Rb2VCS (P-6m2)

Rb2VCS was built from Tl2VCS (P-6m2; itself a randomly generated crystal) by replacing Tl by Rb.

Method
The DFT code relaxed the cell in PBEsol, with the DFT code's soft PAW datasets, plane waves to 420 eV, Gaussian smearing of 0.1 eV. A copy was also relaxed with the machine-learned potential PET-OMat-S.

Computing times, on virtual CPUs of a shared Intel Xeon (Granite Rapids) server
Method | k-points | One run
PBEsol | 13×13×4 | 2.8 min on 1 CPU
r2SCAN | 13×13×4 | 2.3 min on 1 CPU
PET-OMat-S | n/a | under 1 s on 1 CPU
One run is the wall time to compute the 5-atom cell from scratch, at fixed geometry with those k-points, plus any analysis of its bands, orbitals and charges, which differs between methods.

A machine-learned potential finds that this structure, once disturbed, distorts and gains at least 149 meV per atom. The density of states is a broadened average over interpolated bands, and can be 20% or more from the value at the Fermi level itself. The formation energy's elemental references include diamond-cubic C and the S8 molecule. Bulk Rb2VCS was computed with parallel spins. At its relaxed geometry under PBEsol, the lower of two antiparallel starts ends within 15 meV per magnetic atom, so the true order is left open.

Structure
{"space_group": "P-6m2 (No. 187)", "abc_angstrom": [3.475, 3.475, 11.122], "angles": [90, 90, 120], "sites": [["C", "1b", 0, 0, 0.5], ["S", "1a", 0, 0, 0], ["V", "1f", 0.6667, 0.3333, 0.5], ["Rb", "2i", 0.6667, 0.3333, 0.2033]]}

Stability
At 0 K, PET-OMat-S finds it unstable, with imaginary vibration at the zone centre (down to 38i cm⁻¹). In PBEsol it is unstable against its elements.

Properties
Property | Method and value
Formation energy (eV/atom) | PBEsol gives 0.281, PET-OMat-S gives 0.309
Spin moment per atom (μB) | PBEsol gives 0.31
Volume per atom (Å³) | PBEsol gives 23.26, PET-OMat-S gives 24.65
Density of states at E_F (states/eV per atom) | PBEsol gives 0.61

It has no band gap in PBEsol, and the states at the Fermi level are mainly V d and S p.